Relaxed structures: R-3m CdCl2(0001) on R-3m RbYS2(11-20)

8 cells of CdCl2(0001) on 2 of RbYS2(11-20), with [1-210] along [1-10-1]; the film is strained by +3.8% and +0.7% in the plane and −2.0% along its normal. The learned potential PET-MAD placed the film on the substrate, for up to three pairs of terminations. DFT then relaxed up to 6 Å on each side of the interface, with the rest of the substrate held and the rest of the film rigid, and the same atoms of each slab alone.

The interface (32 Cd, 64 Cl, 18 Rb, 36 S and 18 Y atoms), relaxed in r2SCAN+rVV10:
168
Lattice="2.3368 7.6166 0 -11.6841 7.6166 0 0 0 53.76" pbc="T T F"
Rb 0.001 0.002 7.169
Rb -4.673 7.618 7.169
S -7.185 5.217 7.449
S -0.175 5.217 7.449
S -9.168 10.022 7.449
S -2.158 10.022 7.449
Y -2.335 3.812 7.863
Y -7.009 11.429 7.863
Y -5.841 3.811 9.368
Y 1.169 3.811 9.368
Rb -8.178 7.618 9.414
Rb -1.167 7.618 9.414
S -1.116 2.254 9.552
S -3.556 5.367 9.551
S -5.79 9.87 9.552
S -8.23 12.984 9.551
S -7.018 5.258 11.524
S -0.008 5.258 11.524
S -9.337 9.976 11.523
S -2.327 9.976 11.523
Y -2.336 3.81 11.605
Rb -11.681 7.616 11.561
Rb -4.67 7.616 11.561
Y -7.01 11.426 11.605
S -1.168 2.332 13.561
Y -5.842 3.808 13.561
Y 1.168 3.808 13.561
S -3.505 5.285 13.561
Rb -8.179 7.617 13.561
Rb -1.168 7.617 13.561
S -5.842 9.949 13.561
S -8.179 12.901 13.561
Rb 0 0 15.585
Y -2.337 3.808 15.585
S -7.011 5.285 15.585
S 0 5.285 15.585
Rb -4.674 7.617 15.585
S -9.347 9.949 15.585
S -2.337 9.949 15.585
Y -7.011 11.425 15.585
S -1.168 2.332 17.609
Y -5.842 3.808 17.609
Y 1.168 3.808 17.609
S -3.505 5.285 17.609
Rb -8.179 7.617 17.609
Rb -1.168 7.617 17.609
S -5.842 9.949 17.609
S -8.179 12.901 17.609
Y -2.333 3.805 19.571
S -7.014 5.268 19.635
S -0.003 5.265 19.639
Rb -4.674 7.619 19.59
Rb 2.334 7.615 19.627
S -9.345 9.966 19.632
S -2.337 9.967 19.643
Y -7.015 11.426 19.573
S -1.147 2.28 21.644
S -3.527 5.348 21.606
S -5.818 9.889 21.618
S -8.208 12.944 21.643
Rb -8.192 7.606 21.718
Rb -1.156 7.633 21.747
Y -5.847 3.817 21.784
Y 1.167 3.8 21.784
Y -2.334 3.844 23.37
Y -7.02 11.394 23.38
S -7.191 5.224 23.676
S -0.138 5.232 23.683
Rb -4.65 7.61 23.705
S -9.206 9.974 23.674
S -2.179 10.053 23.708
Rb -11.659 7.61 23.895
Cl 0.288 2.005 26.626
Cl -2.355 4.87 26.585
Cl -7.328 10.749 26.645
Cl 1.649 5.926 26.719
Cl -8.669 6.846 26.667
Cl -6.049 3.959 26.794
Cl -4.847 7.801 26.83
Cl -1.047 8.605 26.792
Cd -0.098 4.285 27.838
Cd -9.12 9.096 27.861
Cd -3.911 3.278 28.065
Cd -6.532 6.179 28.112
Cd -2.704 7.108 28.208
Cd 1.066 8.088 28.248
Cd -5.318 10.056 28.24
Cd -7.96 12.912 28.171
Cl -9.648 11.215 29.325
Cl -1.731 2.775 29.436
Cl -7.05 8.455 29.427
Cl -4.359 5.544 29.502
Cl -0.556 6.351 29.468
Cl -10.753 7.536 29.49
Cl -3.174 9.345 29.567
Cl -5.852 12.289 29.568
Cl -3.941 3.335 32.386
Cl -0.144 4.287 32.386
Cl -6.57 6.191 32.386
Cl -2.773 7.143 32.386
Cl 1.025 8.095 32.386
Cl -9.199 9.047 32.386
Cl -5.402 9.999 32.386
Cl -8.031 12.856 32.386
Cd -1.798 2.7 33.782
Cd -4.427 5.556 33.782
Cd -0.63 6.508 33.782
Cd -10.853 7.46 33.782
Cd -7.056 8.412 33.782
Cd -3.259 9.365 33.782
Cd -9.685 11.269 33.782
Cd -5.888 12.221 33.782
Cl 0.346 2.065 35.178
Cl -6.08 3.97 35.178
Cl -2.283 4.922 35.178
Cl 1.514 5.874 35.178
Cl -8.709 6.826 35.178
Cl -4.912 7.778 35.178
Cl -1.115 8.73 35.178
Cl -7.541 10.634 35.178
Cl -1.799 2.7 38.061
Cl -4.428 5.556 38.061
Cl -0.631 6.508 38.061
Cl -10.854 7.461 38.061
Cl -7.057 8.413 38.061
Cl -3.26 9.365 38.061
Cl -9.686 11.269 38.061
Cl -5.888 12.221 38.061
Cd 0.344 2.065 39.457
Cd -6.082 3.97 39.457
Cd -2.285 4.922 39.457
Cd 1.512 5.874 39.457
Cd -8.711 6.826 39.457
Cd -4.914 7.778 39.457
Cd -1.117 8.73 39.457
Cd -7.543 10.634 39.457
Cl -3.938 3.335 40.852
Cl -0.141 4.287 40.852
Cl -6.567 6.191 40.852
Cl -2.77 7.143 40.852
Cl 1.028 8.095 40.852
Cl -9.196 9.047 40.852
Cl -5.399 9.999 40.852
Cl -8.028 12.856 40.852
Cl 0.285 2.061 43.799
Cl -2.344 4.917 43.799
Cl 1.453 5.869 43.799
Cl -8.771 6.821 43.799
Cl -4.973 7.773 43.799
Cl -1.176 8.725 43.799
Cl -7.602 10.63 43.799
Cl -3.805 11.582 43.799
Cd -3.999 3.33 45.19
Cd -0.202 4.282 45.19
Cd -6.628 6.186 45.19
Cd -2.831 7.138 45.19
Cd 0.966 8.09 45.19
Cd -9.257 9.042 45.19
Cd -5.46 9.994 45.19
Cd -8.089 12.851 45.19
Cl -1.859 2.695 46.587
Cl -4.488 5.551 46.587
Cl -0.691 6.503 46.587
Cl -10.914 7.455 46.587
Cl -7.117 8.407 46.587
Cl -3.32 9.359 46.587
Cl -9.746 11.263 46.587
Cl -5.949 12.215 46.587

The strained slab of R-3m CdCl2(0001) alone (32 Cd and 64 Cl atoms), relaxed in r2SCAN+rVV10:
96
Lattice="2.3368 7.6166 0 -11.6841 7.6166 0 0 0 33.6" pbc="T T F"
Cl 0.408 2.068 6.833
Cl -6.018 3.972 6.833
Cl -2.221 4.925 6.833
Cl 1.577 5.877 6.833
Cl -8.647 6.829 6.833
Cl -4.85 7.781 6.833
Cl -1.052 8.733 6.833
Cl -7.479 10.637 6.833
Cd -3.876 3.337 8.233
Cd -0.079 4.289 8.233
Cd -6.505 6.194 8.233
Cd -2.708 7.146 8.233
Cd 1.09 8.098 8.233
Cd -9.134 9.05 8.233
Cd -5.337 10.002 8.233
Cd -7.965 12.858 8.233
Cl -1.734 2.701 9.625
Cl -4.363 5.558 9.625
Cl -0.566 6.51 9.625
Cl -10.789 7.462 9.625
Cl -6.992 8.414 9.625
Cl -3.195 9.366 9.625
Cl -9.621 11.27 9.625
Cl -5.824 12.222 9.625
Cl -3.934 3.335 12.566
Cl -0.136 4.287 12.566
Cl -6.563 6.191 12.566
Cl -2.765 7.143 12.566
Cl 1.032 8.095 12.566
Cl -9.191 9.047 12.566
Cl -5.394 9.999 12.566
Cl -8.023 12.855 12.566
Cd -1.791 2.7 13.962
Cd -4.42 5.556 13.962
Cd -0.622 6.508 13.962
Cd -10.846 7.46 13.962
Cd -7.048 8.412 13.962
Cd -3.251 9.364 13.962
Cd -9.677 11.269 13.962
Cd -5.88 12.221 13.962
Cl 0.354 2.065 15.358
Cl -6.073 3.969 15.358
Cl -2.275 4.921 15.358
Cl 1.522 5.874 15.358
Cl -8.702 6.826 15.358
Cl -4.904 7.778 15.358
Cl -1.107 8.73 15.358
Cl -7.533 10.634 15.358
Cl -1.792 2.7 18.241
Cl -4.42 5.556 18.241
Cl -0.623 6.508 18.241
Cl -10.847 7.46 18.241
Cl -7.049 8.412 18.241
Cl -3.252 9.364 18.241
Cl -9.678 11.269 18.241
Cl -5.881 12.221 18.241
Cd 0.351 2.065 19.637
Cd -6.075 3.969 19.637
Cd -2.277 4.921 19.637
Cd 1.52 5.873 19.637
Cd -8.704 6.825 19.637
Cd -4.906 7.778 19.637
Cd -1.109 8.73 19.637
Cd -7.535 10.634 19.637
Cl -3.931 3.335 21.033
Cl -0.133 4.287 21.033
Cl -6.56 6.191 21.033
Cl -2.762 7.143 21.033
Cl 1.035 8.095 21.033
Cl -9.189 9.047 21.033
Cl -5.391 9.999 21.033
Cl -8.02 12.855 21.033
Cl 0.292 2.061 23.98
Cl -2.337 4.917 23.98
Cl 1.461 5.869 23.98
Cl -8.763 6.821 23.98
Cl -4.966 7.773 23.98
Cl -1.168 8.725 23.98
Cl -7.595 10.629 23.98
Cl -3.797 11.581 23.98
Cd -3.992 3.33 25.371
Cd -0.194 4.282 25.371
Cd -6.621 6.186 25.371
Cd -2.823 7.138 25.371
Cd 0.974 8.09 25.371
Cd -9.25 9.042 25.371
Cd -5.452 9.994 25.371
Cd -8.081 12.85 25.371
Cl -1.852 2.694 26.767
Cl -4.481 5.551 26.767
Cl -0.683 6.503 26.767
Cl -10.907 7.455 26.767
Cl -7.11 8.407 26.767
Cl -3.312 9.359 26.767
Cl -9.738 11.263 26.767
Cl -5.941 12.215 26.767
